Relaxed structures: Pm-3m TiIr3(110) on P42/mnm SnO2(100)

3 cells of TiIr3(110) on 4 of SnO2(100), with [1-11] along [001]; the film is strained by +1.0% and −3.6% in the plane and +0.8% along its normal. The learned potential PET-MAD placed the film on the substrate, for up to three pairs of terminations. DFT then relaxed up to 6 Å on each side of the interface, with the rest of the substrate held and the rest of the film rigid, and the same atoms of each slab alone.

The interface (45 Ir, 64 O, 32 Sn and 15 Ti atoms), relaxed in r2SCAN+rVV10:
156
Lattice="6.4097 0 0 0 9.5039 0 0 0 46.08" pbc="T T F"
O 3.204 1.725 6.892
O 6.409 1.725 6.892
O 3.204 6.477 6.892
O 6.409 6.477 6.892
Sn 1.601 2.321 7.927
Sn 4.806 2.321 7.927
Sn 1.601 7.073 7.927
Sn 4.806 7.073 7.927
O 0 3.425 8.786
O 3.205 3.425 8.786
O 0 8.177 8.786
O 3.205 8.177 8.786
O 1.601 0.973 9.444
O 4.806 0.973 9.444
O 1.601 5.725 9.444
O 4.806 5.725 9.444
Sn 3.203 0.005 10.328
Sn 6.408 0.005 10.328
Sn 3.203 4.757 10.328
Sn 6.408 4.757 10.328
O 1.601 3.822 11.236
O 4.806 3.822 11.236
O 1.601 8.574 11.236
O 4.806 8.574 11.236
O 0 1.451 11.787
O 3.205 1.451 11.787
O 0 6.203 11.787
O 3.205 6.203 11.787
Sn 1.602 2.376 12.7
Sn 4.807 2.376 12.7
Sn 1.602 7.128 12.7
Sn 4.807 7.128 12.7
O 0 3.3 13.624
O 3.205 3.3 13.624
O 0 8.052 13.624
O 3.205 8.052 13.624
O 1.602 0.923 14.153
O 4.807 0.923 14.153
O 1.602 5.676 14.153
O 4.807 5.676 14.153
Sn 0 0 15.076
Sn 3.205 0 15.076
Sn 0 4.752 15.076
Sn 3.205 4.752 15.076
O 1.602 3.828 16
O 4.807 3.828 16
O 1.602 8.58 16
O 4.807 8.58 16
O 0 1.452 16.529
O 3.205 1.452 16.529
O 0 6.204 16.529
O 3.205 6.204 16.529
Sn 1.602 2.376 17.452
Sn 4.807 2.376 17.452
Sn 1.602 7.128 17.452
Sn 4.807 7.128 17.452
O 0 3.3 18.376
O 3.205 3.3 18.376
O 0 8.052 18.376
O 3.205 8.052 18.376
O 1.602 0.923 18.905
O 4.807 0.923 18.905
O 1.602 5.676 18.905
O 4.807 5.676 18.905
Sn 0 0 19.828
Sn 3.205 0 19.828
Sn 0 4.752 19.828
Sn 3.205 4.752 19.828
O 4.816 8.592 20.75
O 4.806 3.845 20.769
O 1.602 3.867 20.805
O 1.591 8.597 20.781
O 0.018 6.217 21.249
O 3.182 6.231 21.211
O 0.023 1.499 21.267
O 3.185 1.478 21.287
Sn 4.804 7.104 22.137
Sn 1.598 2.411 22.246
Sn 4.809 2.379 22.2
Sn 1.603 7.084 22.192
O 3.204 7.994 23.062
O 6.377 3.255 23.246
O 0 7.92 23.226
O 3.227 3.227 23.255
O 4.844 0.712 23.42
O 4.744 5.574 23.438
O 1.582 0.867 23.653
O 1.63 5.622 23.699
Sn 3.2 9.473 24.421
Sn 6.327 4.906 24.55
Sn 6.37 9.48 24.557
Sn 3.22 4.728 24.72
O 1.934 8.064 25.509
O 1.591 3.574 25.58
O 3.831 1.51 25.668
O 4.377 8.494 25.768
Ir 4.859 5.33 26.783
Ti 3.049 7.355 26.924
Ir 0.652 8.689 27.027
Ti 4.806 0.606 27.083
Ir 2.707 2.351 27.089
Ti 0.619 3.919 27.2
Ir 0.63 6.295 28.301
Ir 0.618 1.513 28.378
Ir 4.849 3.098 28.414
Ir 2.804 4.736 28.384
Ir 2.729 9.489 28.448
Ir 5.006 7.87 28.464
Ir 4.897 0.759 29.748
Ti 4.925 5.491 29.739
Ir 2.776 7.076 29.682
Ti 2.755 2.362 29.813
Ir 0.619 3.918 29.755
Ti 0.645 8.679 29.863
Ir 0.63 1.539 31.136
Ir 4.902 3.118 31.129
Ir 2.772 4.713 31.113
Ir 0.638 6.302 31.106
Ir 4.895 7.868 31.131
Ir 2.771 9.454 31.146
Ti 4.906 0.749 32.494
Ir 2.769 2.334 32.494
Ti 0.633 3.917 32.494
Ir 4.906 5.502 32.494
Ti 2.769 7.085 32.494
Ir 0.633 8.67 32.494
Ir 0.633 1.54 33.863
Ir 4.906 3.125 33.862
Ir 2.77 4.708 33.863
Ir 0.632 6.293 33.862
Ir 4.906 7.876 33.863
Ir 2.769 9.461 33.862
Ir 4.906 0.749 35.214
Ti 2.768 2.336 35.228
Ir 0.633 3.917 35.214
Ti 4.904 5.504 35.228
Ir 2.77 7.085 35.214
Ti 0.631 8.672 35.228
Ir 0.636 1.55 36.585
Ir 4.903 3.114 36.584
Ir 2.772 4.718 36.585
Ir 0.63 6.282 36.584
Ir 4.909 7.886 36.585
Ir 2.767 9.45 36.584
Ti 4.907 0.754 37.941
Ti 0.634 3.922 37.941
Ti 2.771 7.09 37.941
Ir 2.77 2.334 37.977
Ir 4.907 5.502 37.977
Ir 0.634 8.67 37.977
Ir 0.596 1.541 39.213
Ir 4.949 3.122 39.213
Ir 2.732 4.709 39.213
Ir 0.676 6.29 39.213
Ir 4.869 7.877 39.213
Ir 2.813 9.458 39.213

The strained slab of Pm-3m TiIr3(110) alone (45 Ir and 15 Ti atoms), relaxed in r2SCAN+rVV10:
60
Lattice="6.4097 0 0 0 9.5039 0 0 0 25.6" pbc="T T F"
Ti 4.897 0.758 6.813
Ir 2.761 2.341 6.774
Ti 0.624 3.926 6.813
Ir 4.897 5.509 6.774
Ti 2.761 7.094 6.813
Ir 0.624 8.677 6.774
Ir 0.631 1.557 7.96
Ir 4.89 3.125 7.959
Ir 2.768 4.725 7.96
Ir 0.617 6.293 7.959
Ir 4.905 7.893 7.96
Ir 2.754 9.461 7.959
Ir 4.897 0.757 9.355
Ti 2.761 2.342 9.42
Ir 0.624 3.925 9.355
Ti 4.898 5.51 9.42
Ir 2.761 7.093 9.355
Ti 0.625 8.678 9.42
Ir 0.62 1.55 10.761
Ir 4.902 3.133 10.761
Ir 2.757 4.718 10.761
Ir 0.628 6.301 10.761
Ir 4.893 7.886 10.761
Ir 2.765 9.469 10.761
Ti 4.897 0.757 12.12
Ir 2.761 2.342 12.12
Ti 0.624 3.925 12.12
Ir 4.898 5.51 12.12
Ti 2.761 7.092 12.12
Ir 0.625 8.678 12.12
Ir 0.625 1.548 13.489
Ir 4.897 3.133 13.488
Ir 2.761 4.716 13.489
Ir 0.624 6.301 13.488
Ir 4.898 7.884 13.489
Ir 2.761 9.469 13.488
Ir 4.898 0.757 14.84
Ir 0.625 3.925 14.84
Ir 2.761 7.093 14.84
Ti 2.759 2.344 14.853
Ti 4.896 5.512 14.853
Ti 0.623 8.68 14.853
Ir 0.627 1.558 16.21
Ir 4.895 3.122 16.21
Ir 2.764 4.726 16.21
Ir 0.622 6.29 16.21
Ir 4.9 7.894 16.21
Ir 2.758 9.458 16.21
Ti 4.899 0.762 17.567
Ir 2.762 2.342 17.603
Ti 0.626 3.93 17.567
Ir 4.898 5.51 17.603
Ti 2.762 7.098 17.567
Ir 0.625 8.678 17.603
Ir 0.587 1.549 18.839
Ir 4.941 3.13 18.839
Ir 2.724 4.717 18.839
Ir 0.668 6.298 18.839
Ir 4.861 7.885 18.839
Ir 2.804 9.466 18.839

The interface (45 Ir, 64 O, 32 Sn and 15 Ti atoms), relaxed in r2SCAN+rVV10:
156
Lattice="6.4097 0 0 0 9.5039 0 0 0 46.08" pbc="T T F"
O 3.204 1.725 6.787
O 6.409 1.725 6.787
O 3.204 6.477 6.787
O 6.409 6.477 6.787
Sn 1.601 2.321 7.822
Sn 4.806 2.321 7.822
Sn 1.601 7.073 7.822
Sn 4.806 7.073 7.822
O 0 3.425 8.681
O 3.205 3.425 8.681
O 0 8.177 8.681
O 3.205 8.177 8.681
O 1.601 0.973 9.339
O 4.806 0.973 9.339
O 1.601 5.725 9.339
O 4.806 5.725 9.339
Sn 3.203 0.005 10.224
Sn 6.408 0.005 10.224
Sn 3.203 4.757 10.224
Sn 6.408 4.757 10.224
O 1.601 3.822 11.131
O 4.806 3.822 11.131
O 1.601 8.574 11.131
O 4.806 8.574 11.131
O 0 1.451 11.683
O 3.205 1.451 11.683
O 0 6.203 11.683
O 3.205 6.203 11.683
Sn 1.602 2.376 12.596
Sn 4.807 2.376 12.596
Sn 1.602 7.128 12.596
Sn 4.807 7.128 12.596
O 0 3.3 13.519
O 3.205 3.3 13.519
O 0 8.052 13.519
O 3.205 8.052 13.519
O 1.602 0.923 14.048
O 4.807 0.923 14.048
O 1.602 5.676 14.048
O 4.807 5.676 14.048
Sn 0 0 14.971
Sn 3.205 0 14.971
Sn 0 4.752 14.971
Sn 3.205 4.752 14.971
O 1.602 3.828 15.895
O 4.807 3.828 15.895
O 1.602 8.58 15.895
O 4.807 8.58 15.895
O 0 1.452 16.424
O 3.205 1.452 16.424
O 0 6.204 16.424
O 3.205 6.204 16.424
Sn 1.602 2.376 17.348
Sn 4.807 2.376 17.348
Sn 1.602 7.128 17.348
Sn 4.807 7.128 17.348
O 0 3.3 18.271
O 3.205 3.3 18.271
O 0 8.052 18.271
O 3.205 8.052 18.271
O 1.602 0.923 18.8
O 4.807 0.923 18.8
O 1.602 5.676 18.8
O 4.807 5.676 18.8
Sn 0 0 19.724
Sn 3.205 0 19.724
Sn 0 4.752 19.724
Sn 3.205 4.752 19.724
O 1.591 3.819 20.621
O 4.812 3.819 20.622
O 1.591 8.563 20.625
O 4.814 8.563 20.629
O 3.203 1.427 21.206
O 6.405 1.445 21.196
O 3.202 6.167 21.201
O 6.404 6.18 21.2
Sn 1.58 2.397 22.093
Sn 4.817 2.4 22.095
Sn 1.577 7.12 22.092
Sn 4.823 7.121 22.099
O 3.194 3.356 22.9
O 3.197 8.081 22.865
O 6.4 3.367 23.029
O 6.409 8.102 23.039
O 1.618 1 23.603
O 4.8 0.993 23.605
O 1.593 5.736 23.627
O 4.782 5.718 23.622
Sn 3.209 9.46 24.278
Sn 3.182 4.707 24.383
Sn 0.005 0.025 24.62
Sn 6.39 4.753 24.632
O 4.688 3.563 25.249
O 4.688 8.393 25.217
O 1.661 3.589 25.303
O 1.735 8.425 25.281
Ir 0.123 1.27 27.028
Ir 4.384 2.805 27.025
Ir 2.22 4.529 27.039
Ir 0.055 5.999 27.05
Ir 4.47 7.66 27.056
Ir 2.216 9.156 27.098
Ir 4.357 0.513 28.331
Ti 2.246 2.056 28.365
Ir 0.096 3.626 28.363
Ti 4.39 5.225 28.369
Ir 2.284 6.81 28.351
Ti 0.097 8.443 28.417
Ir 4.374 2.866 29.721
Ir 2.253 4.442 29.707
Ir 4.379 7.592 29.732
Ir 2.262 9.227 29.75
Ir 0.104 1.275 29.761
Ir 0.134 6.037 29.751
Ti 4.386 0.479 31.101
Ir 2.246 2.08 31.099
Ti 0.115 3.654 31.091
Ir 4.394 5.222 31.096
Ti 2.257 6.816 31.098
Ir 0.113 8.4 31.098
Ir 0.112 1.274 32.474
Ir 4.385 2.86 32.473
Ir 2.248 4.442 32.474
Ir 0.111 6.028 32.473
Ir 4.385 7.61 32.474
Ir 2.248 9.196 32.473
Ir 4.385 0.484 33.842
Ti 2.248 2.067 33.842
Ir 0.112 3.652 33.842
Ti 4.385 5.235 33.842
Ir 2.248 6.82 33.842
Ti 0.112 8.403 33.842
Ir 0.116 1.275 35.205
Ir 4.381 2.859 35.203
Ir 2.253 4.443 35.205
Ir 0.108 6.027 35.203
Ir 4.389 7.611 35.205
Ir 2.245 9.195 35.203
Ti 4.383 0.484 36.559
Ir 2.25 2.067 36.589
Ti 0.11 3.652 36.559
Ir 4.386 5.235 36.589
Ti 2.247 6.82 36.559
Ir 0.113 8.402 36.589
Ir 0.102 1.271 37.975
Ir 4.394 2.861 37.977
Ir 2.239 4.439 37.975
Ir 0.121 6.029 37.977
Ir 4.375 7.607 37.975
Ir 2.258 9.197 37.977
Ti 2.246 2.069 39.137
Ti 4.382 5.237 39.137
Ti 0.109 8.405 39.137
Ir 4.385 0.484 39.201
Ir 0.112 3.652 39.201
Ir 2.248 6.819 39.201

The strained slab of Pm-3m TiIr3(110) alone (45 Ir and 15 Ti atoms), relaxed in r2SCAN+rVV10:
60
Lattice="6.4097 0 0 0 9.5039 0 0 0 25.6" pbc="T T F"
Ir 0.069 1.222 6.757
Ir 4.236 2.809 6.758
Ir 2.205 4.39 6.757
Ir 6.373 5.977 6.758
Ir 4.342 7.558 6.757
Ir 2.099 9.145 6.758
Ir 4.288 0.432 7.982
Ti 2.152 2.016 8.033
Ir 0.015 3.6 7.982
Ti 4.288 5.184 8.033
Ir 2.152 6.768 7.982
Ti 0.015 8.352 8.033
Ir 0.007 1.213 9.381
Ir 4.297 2.818 9.382
Ir 2.143 4.381 9.381
Ir 0.024 5.986 9.382
Ir 4.28 7.549 9.381
Ir 2.161 9.154 9.382
Ti 4.289 0.432 10.761
Ir 2.152 2.016 10.751
Ti 0.016 3.6 10.761
Ir 4.288 5.184 10.751
Ti 2.152 6.768 10.761
Ir 0.015 8.352 10.751
Ir 0.016 1.223 12.113
Ir 4.288 2.808 12.112
Ir 2.152 4.391 12.113
Ir 0.015 5.976 12.112
Ir 4.289 7.559 12.113
Ir 2.152 9.144 12.112
Ir 4.289 0.433 13.481
Ti 2.152 2.016 13.481
Ir 0.015 3.601 13.481
Ti 4.288 5.184 13.481
Ir 2.152 6.769 13.481
Ti 0.015 8.352 13.481
Ir 0.02 1.223 14.843
Ir 4.285 2.807 14.842
Ir 2.156 4.391 14.843
Ir 0.012 5.975 14.842
Ir 4.293 7.559 14.843
Ir 2.148 9.143 14.842
Ti 4.287 0.433 16.198
Ir 2.153 2.015 16.228
Ti 0.014 3.601 16.198
Ir 4.29 5.183 16.228
Ti 2.15 6.769 16.198
Ir 0.017 8.351 16.228
Ir 0.006 1.22 17.614
Ir 4.298 2.81 17.615
Ir 2.142 4.388 17.614
Ir 0.025 5.978 17.615
Ir 4.279 7.556 17.614
Ir 2.162 9.146 17.615
Ir 4.288 0.432 18.839
Ti 2.15 2.017 18.775
Ir 0.015 3.6 18.839
Ti 4.286 5.185 18.775
Ir 2.152 6.768 18.839
Ti 0.013 8.353 18.775
